Relaxed surfaces of Zr4O5N2 (Fmm2)

Miller indices refer to the conventional cell with roughly a = 14.5 Å, b = 14.5 Å, c = 10.1 Å. A slab's termination, or an adsorbate's site, needn't be the most stable one. Unless it was free, the lattice is the bulk crystal's, which may come from another functional.

A (021) slab (32 N, 80 O and 64 Zr atoms), relaxed in r2SCAN with the first 82 atoms held:
176
Lattice="14.4101 0 0 7.0818 12.5498 0 0 0 25.7992" pbc="T T F"
N 14.286 6.144 10.603
N 12.371 9.423 10.603
O 12.464 3.332 10.729
O 9.027 9.217 10.729
O 17.853 6.479 10.756
O 14.416 12.365 10.756
N 10.593 0.046 10.864
N 16.224 3.258 10.91
N 5.246 9.203 10.864
O 16.323 9.532 10.859
N 10.81 12.528 10.91
Zr 12.554 7.331 11.119
Zr 15.925 7.282 11.23
Zr 14.168 10.291 11.23
Zr 7.377 4.308 11.31
Zr 18.169 10.61 11.272
Zr 12.374 1.184 11.426
Zr 8.976 1.42 11.364
Zr 14.423 4.215 11.441
Zr 5.648 7.12 11.364
Zr 7.112 10.195 11.426
Zr 10.759 10.49 11.441
Zr 5.524 0.853 11.622
Zr 2.095 1.224 11.587
Zr 3.458 4.392 11.622
Zr 10.88 4.335 11.763
Zr 9.122 7.345 11.763
O 19.964 11.658 11.865
O 14.421 1.758 12.015
O 8.618 11.696 12.015
O 3.959 2.312 12.052
N 7.201 2.358 12.117
N 5.593 5.113 12.117
O 10.657 2.29 12.199
O 16.056 5.442 12.241
O 7.232 8.156 12.199
O 14.17 8.275 12.184
O 12.631 11.309 12.241
O 8.935 5.217 12.407
O 12.533 5.567 12.424
O 11.008 8.179 12.424
O 16.461 7.665 13.376
O 17.899 10.452 13.426
O 14.765 10.569 13.376
N 12.465 1.063 13.541
N 7.052 10.334 13.541
O 9.121 0.858 13.667
O 14.51 4.005 13.694
O 5.229 7.522 13.667
O 10.619 10.669 13.694
N 5.34 0.843 13.802
O 2.007 1.172 13.797
N 3.359 4.236 13.802
N 10.904 4.169 13.848
N 8.99 7.448 13.848
Zr 19.73 11.521 14.057
Zr 14.262 1.931 14.168
Zr 3.853 2.25 14.21
Zr 14.553 8.498 14.248
Zr 8.691 11.472 14.168
Zr 16.152 5.61 14.301
Zr 12.823 11.31 14.301
Zr 7.206 1.835 14.363
Zr 10.853 2.13 14.379
Zr 5.14 5.374 14.363
Zr 7.189 8.405 14.379
Zr 9.271 5.414 14.525
Zr 12.7 5.043 14.56
Zr 10.633 8.582 14.56
Zr 18.055 8.525 14.701
Zr 16.298 11.535 14.701
O 5.648 3.298 14.803
O 8.712 3.336 14.953
O 7.187 5.948 14.953
O 11.135 6.502 14.99
N 14.377 6.548 15.054
O 17.833 6.48 15.137
N 12.768 9.303 15.054
O 14.408 12.346 15.137
O 21.346 12.465 15.121
O 12.725 2.949 15.179
O 8.822 9.633 15.179
O 14.323 1.961 7.45
O 8.747 11.51 7.45
N 7.217 2.117 7.5
N 5.391 5.245 7.5
O 3.587 2.095 7.81
N 12.457 5.047 7.892
N 18.063 8.338 7.883
N 10.517 8.368 7.892
N 16.139 11.633 7.883
O 10.745 2.316 7.952
O 16.339 5.157 7.987
O 9.052 5.286 7.981
O 7.298 8.219 7.952
O 12.521 11.695 7.987
Zr 5.451 3.183 8.133
Zr 8.804 3.131 8.331
Zr 7.053 6.129 8.331
Zr 10.907 6.369 8.347
Zr 0.236 0.138 8.403
Zr 7.333 0.086 8.449
Zr 12.792 2.893 8.41
Zr 3.679 6.344 8.449
Zr 8.806 9.719 8.41
Zr 14.309 5.92 8.581
Zr 12.187 9.553 8.581
Zr 16.47 9.617 8.629
Zr 3.855 0.222 8.826
Zr 10.64 0.235 8.776
Zr 2.088 3.248 8.826
Zr 5.434 9.151 8.776
O 12.783 7.465 8.967
O 15.787 7.571 9.108
O 14.352 10.029 9.108
O 18.298 10.685 9.13
O 14.471 3.907 9.242
O 10.514 10.683 9.242
N 12.741 0.847 9.283
O 8.852 1.285 9.341
O 6.971 4.07 9.328
O 5.469 7.078 9.341
N 6.999 10.68 9.283
O 1.727 1.009 9.456
O 5.467 1.407 9.527
O 3.912 4.07 9.527
O 9.285 3.474 10.477
O 10.713 6.256 10.501
O 7.589 6.379 10.477
O 16.091 9.396 15.379
O 19.712 9.741 15.395
O 18.171 12.38 15.395
O 3.589 2.096 16.318
O 14.88 2.249 16.281
O 9.271 11.854 16.281
O 16.241 5.007 16.446
O 12.343 11.684 16.446
N 7.081 1.914 16.51
N 5.147 5.226 16.51
O 10.667 2.301 16.589
O 7.247 8.159 16.589
N 12.574 5.036 16.754
O 9.311 5.437 16.802
N 18.042 8.391 16.767
N 10.565 8.476 16.754
N 16.175 11.589 16.767
Zr 11.134 6.502 17.033
Zr 8.69 2.989 17.076
Zr 5.388 3.146 17.107
Zr 6.874 6.099 17.076
Zr 13.074 2.939 17.178
Zr 14.449 6.097 17.201
Zr 12.411 9.588 17.201
Zr 8.985 9.942 17.178
Zr 0.235 0.137 17.26
Zr 17.957 6.361 17.258
Zr 14.365 12.513 17.258
Zr 10.776 0.233 17.417
Zr 5.499 9.27 17.417
Zr 16.445 9.603 17.462
Zr 3.721 0.165 17.583
Zr 1.972 3.159 17.583
O 12.938 7.555 17.689
N 12.818 0.97 17.81
N 7.144 10.686 17.81
O 7.155 4.178 17.908
O 15.932 7.368 17.899
O 14.247 10.254 17.899
O 18.232 10.646 18.091
O 8.98 1.188 18.196
O 14.599 4.034 18.231
O 5.448 7.236 18.196
O 10.688 10.732 18.231
O 1.911 1.116 18.263
O 5.257 1.195 18.267
O 3.624 3.991 18.267

A (100) slab (16 N, 40 O and 32 Zr atoms), relaxed in r2SCAN:
88
Lattice="8.8136 0 0 -2.9764 8.2958 0 0 0 29.5328" pbc="T T F"
O -2.211 6.822 7.329
O -0.684 2.006 7.433
O 3.338 8.274 7.591
O 5.539 4.003 7.702
Zr 5.398 8.243 7.875
Zr 6.111 2.157 8.016
Zr 6.375 5.442 8.759
Zr 0.176 3.027 9.12
N -0.52 4.942 9.095
N 4.805 1.208 9.247
N 2.259 3.047 9.181
O 4.671 6.829 9.283
Zr 2.517 7.531 9.376
N 0.589 0.671 9.524
Zr 2.712 1.056 9.467
O 0.518 7.342 9.725
O 6.954 2.525 9.805
Zr -0.017 5.711 11.024
O -2.133 6.145 10.973
O 6.411 0.032 11.086
O 0.496 3.588 11.141
Zr 2.648 3.766 11.132
O 2.2 5.855 11.139
Zr 5.554 7.9 11.149
O 3.196 1.634 11.273
Zr 5.437 1.992 11.267
O 4.731 3.968 11.319
N 0.54 0.759 12.698
O 6.732 2.82 12.713
O 0.391 7.266 12.727
Zr 6.038 4.895 12.795
O 4.708 6.709 12.766
Zr 2.524 7.32 12.874
N -0.689 4.954 12.968
N 4.89 1.024 13.077
N 2.215 3.146 13.127
Zr 0.055 2.983 13.183
Zr 2.78 1.032 13.296
Zr 5.623 8.02 14.443
O 4.99 4.05 14.497
O 2.127 6.046 14.527
O 6.484 6.132 14.46
O 3.556 8.158 14.529
Zr -0.156 6.032 14.692
Zr 5.739 1.884 14.84
O 8.022 1.898 15.006
O 0.637 4.01 15.004
O -0.905 8.198 15.035
O 3.565 1.984 15.073
Zr 2.704 3.872 15.09
Zr 5.699 5.18 16.236
Zr 2.974 7.131 16.35
N 5.134 7.294 16.406
N -1.005 5.172 16.455
N 5.206 0.806 16.565
Zr 3.12 0.747 16.737
Zr -0.395 3.172 16.659
O 1.789 2.561 16.766
O 6.286 3.118 16.805
N 3.459 4.907 16.835
O 0.837 6.968 16.82
O -1.164 8.116 18.214
O 6.115 5.782 18.26
Zr -0.458 6.14 18.266
O 8.095 1.707 18.394
Zr 2.636 3.752 18.384
O 0.516 4.18 18.447
O 3.415 7.736 18.392
Zr 5.566 7.914 18.401
Zr 5.878 1.563 18.509
O 3.762 1.997 18.559
O 1.059 6.673 19.728
O 6.413 3.194 19.807
N 3.507 4.819 20.009
Zr 5.631 5.203 20.066
O 1.752 2.681 20.249
Zr -0.401 3.383 20.157
N -1.09 5.356 20.286
N 5.375 0.794 20.438
Zr 3.095 7.175 20.413
N 5.178 7.195 20.352
Zr 3.456 1.294 20.774
Zr 0.216 6.305 21.517
Zr 2.48 4.095 21.658
O -0.356 8.151 21.831
O 0.419 4.126 21.941
O 2.235 6.154 22.1
O 3.684 2.674 22.204

A (021) slab (32 N, 80 O and 64 Zr atoms), relaxed in r2SCAN with the first 73 atoms held:
176
Lattice="14.4101 0 0 7.0818 12.5498 0 0 0 26.7513" pbc="T T F"
Zr 15.925 7.282 11.23
Zr 14.168 10.291 11.23
Zr 7.377 4.308 11.31
Zr 18.169 10.61 11.272
Zr 12.374 1.184 11.426
Zr 8.976 1.42 11.364
Zr 14.423 4.215 11.441
Zr 5.648 7.12 11.364
Zr 7.112 10.195 11.426
Zr 10.759 10.49 11.441
Zr 5.524 0.853 11.622
Zr 2.095 1.224 11.587
Zr 3.458 4.392 11.622
Zr 10.88 4.335 11.763
Zr 9.122 7.345 11.763
O 19.964 11.658 11.865
O 14.421 1.758 12.015
O 8.618 11.696 12.015
O 3.959 2.312 12.052
N 7.201 2.358 12.117
N 5.593 5.113 12.117
O 10.657 2.29 12.199
O 16.056 5.442 12.241
O 7.232 8.156 12.199
O 14.17 8.275 12.184
O 12.631 11.309 12.241
O 8.935 5.217 12.407
O 12.533 5.567 12.424
O 11.008 8.179 12.424
O 16.461 7.665 13.376
O 17.899 10.452 13.426
O 14.765 10.569 13.376
N 12.465 1.063 13.541
N 7.052 10.334 13.541
O 9.121 0.858 13.667
O 14.51 4.005 13.694
O 5.229 7.522 13.667
O 10.619 10.669 13.694
N 5.34 0.843 13.802
O 2.007 1.172 13.797
N 3.359 4.236 13.802
N 10.904 4.169 13.848
N 8.99 7.448 13.848
Zr 19.73 11.521 14.057
Zr 14.262 1.931 14.168
Zr 3.853 2.25 14.21
Zr 14.553 8.498 14.248
Zr 8.691 11.472 14.168
Zr 16.152 5.61 14.301
Zr 12.823 11.31 14.301
Zr 7.206 1.835 14.363
Zr 10.853 2.13 14.379
Zr 5.14 5.374 14.363
Zr 7.189 8.405 14.379
Zr 9.271 5.414 14.525
Zr 12.7 5.043 14.56
Zr 10.633 8.582 14.56
Zr 18.055 8.525 14.701
Zr 16.298 11.535 14.701
O 5.648 3.298 14.803
O 8.712 3.336 14.953
O 7.187 5.948 14.953
O 11.135 6.502 14.99
N 14.377 6.548 15.054
O 17.833 6.48 15.137
N 12.768 9.303 15.054
O 14.408 12.346 15.137
O 21.346 12.465 15.121
O 12.725 2.949 15.179
O 8.822 9.633 15.179
O 16.11 9.407 15.345
O 19.709 9.758 15.361
O 18.184 12.369 15.361
O 8.503 11.325 7.264
N 7.189 2.141 7.442
N 5.409 5.258 7.455
O 3.605 2.125 7.776
N 10.494 8.395 7.834
N 16.172 11.624 7.833
O 10.656 2.398 7.929
N 12.379 5.091 7.858
N 18.022 8.314 7.91
O 12.512 11.709 7.941
O 16.361 5.234 7.997
O 9.038 5.323 7.953
O 7.276 8.227 7.951
Zr 5.494 3.168 8.089
Zr 8.724 3.136 8.326
Zr 7.067 6.134 8.334
Zr 10.852 6.419 8.332
Zr 3.759 6.267 8.418
Zr 8.818 9.632 8.351
Zr 14.323 5.955 8.532
Zr 7.306 12.425 8.489
Zr 14.436 12.522 8.495
Zr 12.506 3.124 8.564
Zr 12.169 9.601 8.562
Zr 16.465 9.615 8.626
Zr 10.634 0.243 8.693
Zr 3.892 0.266 8.83
N 12.814 0.938 8.817
Zr 2.164 3.288 8.819
O 14.485 3.709 8.798
Zr 5.357 9.115 8.779
O 12.764 7.482 8.934
O 15.618 7.658 9.121
O 14.323 10.166 9.07
O 10.468 10.735 9.146
O 18.312 10.691 9.092
O 1.722 1.002 9.331
O 8.824 1.27 9.302
O 6.967 4.076 9.303
O 5.475 7.068 9.328
N 6.992 10.676 9.335
O 5.505 1.411 9.5
O 3.946 4.136 9.496
O 7.594 6.373 10.443
O 9.292 3.459 10.455
N 14.254 6.013 10.525
O 10.722 6.26 10.459
O 12.463 3.333 10.65
N 12.32 9.434 10.57
O 17.82 6.525 10.728
O 9.049 9.216 10.704
N 10.632 0.087 10.784
N 16.213 3.28 10.839
O 16.35 9.573 10.83
O 14.48 12.333 10.756
N 3.739 0.009 10.879
N 5.176 9.163 10.87
Zr 12.515 7.334 11.099
O 9.329 12.071 16.107
O 14.921 2.245 16.22
O 3.66 2.155 16.315
O 16.207 4.902 16.341
O 7.044 8.206 16.416
O 12.308 11.593 16.353
N 7.035 1.968 16.5
O 10.642 2.26 16.516
N 5.198 5.31 16.501
N 10.673 8.439 16.624
N 12.555 5.001 16.739
O 9.383 5.245 16.673
N 18.004 8.428 16.747
N 16.18 11.609 16.754
Zr 8.693 3.029 17.065
Zr 5.373 3.374 17.062
Zr 11.083 6.489 17.085
Zr 0.343 0.024 17.23
Zr 13.141 2.901 17.183
Zr 14.453 6.033 17.221
Zr 7.068 6.258 17.222
Zr 12.408 9.545 17.196
Zr 7.152 0.091 17.301
Zr 18.004 6.436 17.298
Zr 10.779 0.253 17.402
Zr 8.829 9.263 17.37
Zr 5.425 9.354 17.435
Zr 16.389 9.691 17.444
Zr 2.03 3.107 17.532
Zr 10.764 12.494 17.556
N 12.853 0.931 17.736
O 12.916 7.482 17.721
O 14.309 10.082 17.841
N 7.179 10.605 17.769
O 7.186 4.244 17.913
O 16.005 7.169 17.922
O 18.243 10.686 18.099
O 1.953 1.069 18.247
O 8.97 1.237 18.175
O 3.67 3.989 18.25
O 14.64 3.989 18.216
O 5.432 7.307 18.211
O 8.643 7.447 18.193
O 10.649 10.56 18.169
O 5.438 0.665 18.327

A (201) slab (32 N, 80 O and 64 Zr atoms), relaxed in r2SCAN with the first 78 atoms held:
176
Lattice="14.4101 0 0 7.199 12.483 0 0 0 25.8554" pbc="T T F"
O 14.229 2.135 10.814
O 8.958 11.26 10.814
N 20.026 11.568 10.814
O 7.29 2.16 10.93
O 5.514 5.236 10.93
O 11.067 1.941 10.985
O 7.21 8.617 10.985
Zr 16.176 9.344 11.083
Zr 0.202 0.116 11.3
Zr 12.613 3.455 11.343
Zr 11.052 6.385 11.261
Zr 9.294 9.2 11.343
Zr 19.573 9.365 11.326
Zr 17.891 12.277 11.326
Zr 7.247 0.024 11.431
Zr 15.984 3.368 11.427
Zr 3.642 6.266 11.431
Zr 10.903 12.164 11.427
Zr 9.181 2.845 11.547
Zr 7.051 6.532 11.547
Zr 5.706 3.296 11.624
Zr 14.405 6.38 11.704
Zr 12.723 9.292 11.704
O 2.109 1.219 11.79
O 5.288 0.993 12.023
O 3.502 4.085 12.023
O 7.648 4.418 12.009
O 10.782 4.41 12.137
O 9.206 7.137 12.137
N 9.048 0.847 12.153
N 5.254 7.415 12.153
N 17.792 10.278 12.207
N 14.345 4.342 12.286
N 10.928 10.257 12.286
N 12.539 7.243 12.448
O 16.32 7.365 12.389
O 14.534 10.458 12.389
N 0.025 0.015 13.407
O 11.194 0.091 13.429
O 12.592 2.822 13.443
O 8.735 9.498 13.443
O 5.671 9.651 13.429
O 16.115 3.036 13.499
O 10.681 12.443 13.499
O 8.993 2.956 13.767
N 5.651 3.265 13.768
O 7.053 6.314 13.767
O 7.246 0.313 13.938
O 3.891 6.12 13.938
O 14.525 6.339 13.884
O 12.748 9.415 13.884
Zr 1.801 1.04 14.037
Zr 18.287 10.564 14.215
Zr 9.33 0.896 14.297
Zr 5.198 1.061 14.279
Zr 3.516 3.973 14.279
Zr 7.436 4.295 14.253
Zr 5.437 7.635 14.297
Zr 10.938 3.86 14.38
Zr 14.482 4.203 14.385
Zr 8.808 7.547 14.38
Zr 10.876 10.445 14.385
Zr 16.415 7.024 14.501
Zr 14.285 10.711 14.501
Zr 12.941 7.475 14.577
Zr 12.759 0.988 14.658
O 9.344 5.398 14.744
Zr 7.23 10.559 14.658
O 12.522 5.172 14.976
O 10.736 8.264 14.976
O 14.882 8.597 14.963
N 16.283 5.026 15.107
O 18.016 8.589 15.09
O 16.441 11.316 15.09
N 12.489 11.594 15.107
N 3.417 1.974 15.161
N 10.963 1.953 15.24
N 7.169 8.521 15.24
O 5.114 0.965 7.403
O 3.391 3.948 7.403
O 10.731 4.239 7.373
O 9.033 7.178 7.373
O 12.657 1.081 7.817
O 9.017 1.161 7.765
N 7.232 4.178 7.772
O 16.081 7.04 7.824
O 5.511 7.232 7.765
O 7.26 10.425 7.817
O 14.132 10.413 7.824
O 14.421 4.302 7.881
N 12.706 7.34 7.923
O 10.931 10.343 7.881
Zr 9.049 5.227 8.041
Zr 3.853 2.226 8.38
Zr 16.392 4.986 8.434
Zr 12.313 5.238 8.371
Zr 10.689 8.05 8.371
Zr 14.476 8.362 8.356
Zr 12.508 11.709 8.434
Zr 18.017 7.863 8.501
Zr 15.812 11.679 8.501
Zr 10.853 1.977 8.646
Zr 7.135 8.414 8.646
Zr 7.353 2.32 8.731
Zr 14.134 2.369 8.664
Zr 5.683 5.21 8.731
Zr 9.114 11.061 8.664
O 16.488 9.524 8.766
Zr 20.12 11.623 8.757
O 0.355 0.205 9.036
O 19.665 9.451 9.11
O 18.012 12.313 9.11
N 12.414 3.24 9.23
N 9.009 9.135 9.23
O 3.443 0.177 9.279
N 7.052 0.211 9.261
O 1.874 2.894 9.279
N 3.705 6.004 9.261
N 10.535 6.086 9.279
N 5.29 3.056 9.433
O 9.208 3.198 9.461
O 7.37 6.379 9.461
O 12.847 5.469 10.449
N 14.4 8.319 10.417
O 11.156 8.397 10.449
O 15.921 5.325 10.472
O 17.854 8.237 10.508
O 12.567 11.131 10.472
O 16.055 11.351 10.508
O 14.543 2.212 15.347
O 9.182 11.493 15.347
N 19.759 11.414 15.401
O 8.713 1.106 16.306
O 5.743 1.353 16.339
N 7.261 4.195 16.292
O 4.041 4.299 16.339
O 5.311 6.995 16.306
O 10.7 4.121 16.445
O 8.915 7.21 16.445
O 16.241 7.138 16.638
O 14.297 10.503 16.638
N 13.018 7.52 16.722
O 12.808 1.068 16.759
O 7.324 10.562 16.759
O 14.493 4.588 17.014
Zr 14.804 8.552 16.991
O 11.215 10.263 17.014
Zr 9 5.199 17.147
Zr 16.628 5.034 17.201
Zr 12.357 5.155 17.232
Zr 10.639 8.129 17.232
Zr 12.668 11.89 17.201
Zr 10.863 2.144 17.346
Zr 3.958 2.287 17.254
Zr 7.284 8.339 17.346
Zr 18.195 8.039 17.381
Zr 20.113 11.619 17.443
Zr 16.053 11.745 17.381
Zr 14.332 2.387 17.479
Zr 9.228 11.223 17.479
Zr 7.268 2.246 17.606
Zr 5.576 5.174 17.606
O 3.639 0.267 17.826
O 2.049 3.019 17.826
O 16.547 9.559 17.752
O 19.742 9.353 17.896
O 17.965 12.429 17.896
N 10.789 6.233 18.02
O 0.376 0.217 18.057
N 12.535 3.199 18.117
N 9.033 9.26 18.117
O 9.083 3.127 18.154
O 7.246 6.306 18.154
N 7.216 0.105 18.256
N 5.528 3.194 18.321
N 3.696 6.198 18.256

A (101) slab (24 N, 60 O and 48 Zr atoms), relaxed in r2SCAN with the first 44 atoms held:
132
Lattice="8.8614 0 0 0 14.4161 0 0 0 26.8165" pbc="T T F"
O 5.299 1.575 11.685
O 0.598 5.432 11.659
Zr 2.779 5.527 11.715
Zr 2.779 8.889 11.715
O 0.598 8.984 11.659
O 5.299 12.841 11.685
O 0.986 1.776 11.93
Zr 3.058 2.129 11.852
Zr 3.058 12.287 11.852
O 0.986 12.64 11.93
O 2.702 0 12.468
Zr 8.776 7.208 12.471
N 6.633 7.208 12.561
O 6.464 3.855 12.658
O 6.464 10.561 12.658
Zr 0.111 3.604 12.771
N 2.21 3.792 12.794
N 2.21 10.624 12.794
Zr 0.111 10.812 12.771
Zr 0.46 0 12.851
N 2.049 7.208 12.908
O 4.03 5.521 13.504
O 4.03 8.896 13.504
O 8.026 1.785 13.732
O 8.026 12.631 13.732
Zr 5.916 2.129 13.846
Zr 5.916 12.287 13.846
O 3.697 1.939 13.98
O 8.396 5.423 13.99
O 8.396 8.993 13.99
O 3.697 12.477 13.98
Zr 6.14 5.527 14.061
Zr 6.14 8.889 14.061
O 5.46 0 14.393
Zr 3.257 7.208 14.611
Zr 3.219 0 14.665
Zr 3.177 3.891 14.726
Zr 3.177 10.525 14.726
N 1.115 0 14.894
N 5.323 3.792 14.968
N 5.323 10.624 14.968
O 1.081 3.353 15.086
O 1.081 11.063 15.086
N 5.271 7.208 15.158
O 3.483 1.815 7.4
O 3.483 12.601 7.4
Zr 5.476 1.615 7.738
O 7.876 5.236 7.747
O 3.767 5.383 7.689
O 3.767 9.033 7.689
O 7.876 9.18 7.747
Zr 5.476 12.801 7.738
Zr 5.954 5.246 7.993
Zr 5.954 9.17 7.993
Zr 2.687 0 8.429
O 5.485 7.208 8.362
N 0.688 0 8.548
N 5.301 3.404 8.512
N 5.301 11.012 8.512
O 1.046 3.393 8.675
Zr 3.061 3.667 8.697
Zr 3.061 10.749 8.697
O 1.046 11.023 8.675
N 4.9 0 8.833
Zr 3.31 7.208 8.792
O 6.925 1.606 9.303
O 6.925 12.81 9.303
O 2.054 5.638 9.544
O 2.054 8.778 9.544
Zr 0.002 5.074 9.575
Zr 0.002 9.342 9.575
Zr 0.283 1.644 9.865
O 2.544 1.592 9.87
Zr 0.283 12.772 9.865
O 2.544 12.824 9.87
O 6.409 5.28 9.994
O 6.409 9.136 9.994
O 8.294 7.208 10.171
Zr 6.231 0 10.566
Zr 6.184 3.277 10.625
Zr 6.184 11.139 10.625
N 8.214 3.416 10.7
O 3.852 3.829 10.668
N 4.002 7.208 10.698
Zr 6.118 7.208 10.668
O 3.852 10.587 10.668
N 8.214 11 10.7
N 8.182 0 11.016
O 6.595 1.76 15.785
O 2.466 5.605 15.785
O 2.466 8.811 15.785
O 6.595 12.656 15.785
Zr 8.738 1.665 15.947
Zr 8.738 12.751 15.947
Zr 0.128 5.051 16.037
Zr 0.128 9.365 16.037
O 6.974 5.498 16.091
O 6.974 8.918 16.091
O 0.227 7.208 16.382
N 3.767 0 16.662
Zr 5.895 0 16.748
O 3.56 3.368 16.744
O 3.56 11.048 16.744
Zr 5.994 3.583 16.928
Zr 5.994 10.833 16.928
N 8.083 0 17.133
N 8.118 3.403 17.136
N 8.118 11.013 17.136
Zr 6.199 7.208 17.339
O 1.322 1.71 17.529
O 1.322 12.706 17.529
O 5.133 5.351 17.887
O 5.133 9.066 17.887
Zr 3.122 5.088 17.982
O 0.938 5.21 18.038
O 0.938 9.206 18.038
Zr 3.122 9.328 17.982
O 5.429 1.818 18.052
O 5.429 12.598 18.052
Zr 3.388 1.727 18.218
Zr 3.388 12.689 18.218
Zr 0.529 7.208 18.369
O 2.777 7.208 18.484
Zr 0.605 3.163 18.807
N 7.487 7.208 18.806
Zr 0.605 11.253 18.807
Zr 0.532 0 18.918
N 2.675 0 19.196
N 2.638 3.488 19.192
N 2.638 10.928 19.192
O 8.815 1.666 19.871
O 8.815 12.75 19.871
